Relaxed crystal structures

KSc(SO4)2 (P-3m1), relaxed in PBE0:
{"group": "P-3m1", "cell": {"a": 5.239, "c": 7.875}, "sites": [["K", "1a", 0, 0, 0], ["Sc", "1b", 0, 0, 0.5], ["S", "2d", "1/3", "2/3", 0.2741], ["O", "2d", "1/3", "2/3", 0.0914], ["O", "6i", 0.181, 0.819, 0.3401]]}

KSc(SO4)2 (R-3m), relaxed in PBE0:
{"group": "R-3m", "cell": {"a": 5.255, "c": 24.612}, "sites": [["K", "3a", 0, 0, 0], ["Sc", "3b", 0, 0, 0.5], ["S", "6c", 0, 0, 0.2379], ["O", "6c", 0, 0, 0.2966], ["O", "18h", 0.1517, 0.8483, 0.217]]}

Sc2O2(SO4) (I222), relaxed in PBE0:
{"group": "I222", "cell": {"a": 3.822, "b": 3.909, "c": 13.737}, "sites": [["S", "2a", 0, 0, 0], ["Sc", "4j", 0, 0.5, 0.3138], ["O", "4i", 0, 0, 0.2564], ["O", "8k", 0.2172, 0.2119, 0.0646]]}

KSc(SO4)2 (C2/m), relaxed in PBE0:
{"group": "C2/m", "cell": {"a": 8.696, "b": 5.277, "c": 8.418, "beta": 106.98}, "sites": [["K", "2a", 0, 0, 0], ["Sc", "2d", 0, 0.5, 0.5], ["S", "4i", 0.2102, 0, 0.7071], ["O", "4i", 0.3001, 0, 0.5834], ["O", "4i", 0.3148, 0, 0.8754], ["O", "8j", 0.1044, 0.2258, 0.6784]]}

KSc(SO4)2 (Cm), relaxed in PBE0:
{"group": "Cm", "cell": {"a": 6.651, "b": 6.012, "c": 8.961, "beta": 103.32}, "sites": [["S", "2a", 0, 0, 0], ["O", "2a", 0.2141, 0, 0.094], ["O", "2a", 0.8471, 0, 0.0958], ["O", "4b", 0.9732, 0.2092, 0.9118], ["Sc", "2a", 0.5358, 0, 0.1119], ["O", "4b", 0.5964, 0.1909, 0.3027], ["S", "2a", 0.6353, 0, 0.4163], ["O", "2a", 0.8445, 0, 0.5053], ["O", "2a", 0.4897, 0, 0.5125], ["K", "2a", 0.2089, 0, 0.6546]]}

Sc(ClO4)(SO4) (Fmm2), relaxed in PBE0:
{"group": "Fmm2", "cell": {"a": 6.079, "b": 6.609, "c": 15.911}, "sites": [["Sc", "4a", 0, 0, 0], ["S", "4a", 0, 0, 0.4612], ["Cl", "4a", 0, 0, 0.1747], ["O", "8c", 0, 0.1774, 0.2227], ["O", "8c", 0, 0.1859, 0.5126], ["O", "8d", 0.1867, 0, 0.1143], ["O", "8d", 0.2092, 0, 0.4143]]}

Sc2O2(SO4) (C222), relaxed in PBE0:
{"group": "C222", "cell": {"a": 10.196, "b": 4.037, "c": 6.415}, "sites": [["S", "2a", 0, 0, 0], ["O", "8l", 0.083, 0.2095, 0.1323], ["Sc", "4k", 0.25, 0.25, 0.3192], ["O", "4k", 0.25, 0.25, 0.6293]]}

KSc(SO4)2 (R3), relaxed in PBE0:
{"group": "R3", "cell": {"a": 4.888, "c": 25.284}, "sites": [["Sc", "3a", 0, 0, 0], ["K", "3a", 0, 0, 0.1664], ["S", "3a", 0, 0, 0.7396], ["S", "3a", 0, 0, 0.5953], ["O", "3a", 0, 0, 0.7967], ["O", "3a", 0, 0, 0.5382], ["O", "9b", 0.3625, 0.2876, 0.0526], ["O", "9b", 0.3675, 0.0671, 0.9491]]}

KSc(SO4)2 (C2), relaxed in PBE0:
{"group": "C2", "cell": {"a": 9.947, "b": 7.578, "c": 5.049, "beta": 119.71}, "sites": [["Sc", "2a", 0, 0, 0], ["K", "2b", 0, 0.4486, 0.5], ["S", "4c", 0.2506, 0.118, 0.7446], ["O", "4c", 0.1825, 0.1146, 0.409], ["O", "4c", 0.121, 0.1209, 0.8115], ["O", "4c", 0.3362, 0.2871, 0.8555], ["O", "4c", 0.3486, 0.9687, 0.8831]]}

KSc(SO4)2 (C2), relaxed in PBE0:
{"group": "C2", "cell": {"a": 5.326, "b": 8.426, "c": 8.888, "beta": 90.17}, "sites": [["Sc", "2a", 0, 0, 0], ["K", "2b", 0, 0.9345, 0.5], ["S", "4c", 0.7856, 0.1998, 0.2057], ["O", "4c", 0.0533, 0.1955, 0.1605], ["O", "4c", 0.6773, 0.0608, 0.1249], ["O", "4c", 0.6624, 0.3469, 0.1508], ["O", "4c", 0.7537, 0.1892, 0.3668]]}

KSc(SO4)2 (C2/m), relaxed in PBE0:
{"group": "C2/m", "cell": {"a": 8.621, "b": 5.283, "c": 8.062, "beta": 92.74}, "sites": [["K", "2a", 0, 0, 0], ["Sc", "2c", 0, 0, 0.5], ["S", "4i", 0.3588, 0, 0.7105], ["O", "4i", 0.2274, 0, 0.5868], ["O", "4i", 0.3097, 0, 0.8788], ["O", "8j", 0.0451, 0.2729, 0.3194]]}

Sc2O2(SO4) (P-4), relaxed in PBE0:
{"group": "P-4", "cell": {"a": 3.879, "c": 6.886}, "sites": [["S", "1a", 0, 0, 0], ["Sc", "2g", 0, 0.5, 0.6268], ["O", "1b", 0, 0, 0.5], ["O", "1d", 0.5, 0.5, 0.5], ["O", "4h", 0.2281, 0.2002, 0.1277]]}

Sc2O2(SO4) (P-4), relaxed in r2SCAN:
{"group": "P-4", "cell": {"a": 3.873, "c": 6.891}, "sites": [["S", "1a", 0, 0, 0], ["Sc", "2g", 0, 0.5, 0.6274], ["O", "1b", 0, 0, 0.5], ["O", "1d", 0.5, 0.5, 0.5], ["O", "4h", 0.2275, 0.2045, 0.128]]}
